Relaxed structures from a DFT study of the gas-phase silylation NbCl5 + SiH2Cl2 → Nb(SiHCl2)Cl4 + HCl

They can include metastable forms and fragments. Learned potentials proposed many of the starting structures.

A free molecule (6 Cl, 1 H, 1 Nb and 1 Si atoms, singlet), relaxed in ωB97X-D3(BJ):
9
pbc="F F F"
Nb 0.637 0.697 0.656
Cl -0.042 1.897 2.428
Cl 0.716 -1.312 1.788
Cl 2.855 0.886 0.21
Cl -0.175 2.132 -0.924
Cl -2.439 -0.201 -1.837
Si -0.955 -0.845 -0.601
H -1.416 -2.135 -0.064
Cl 0.819 -1.12 -1.656
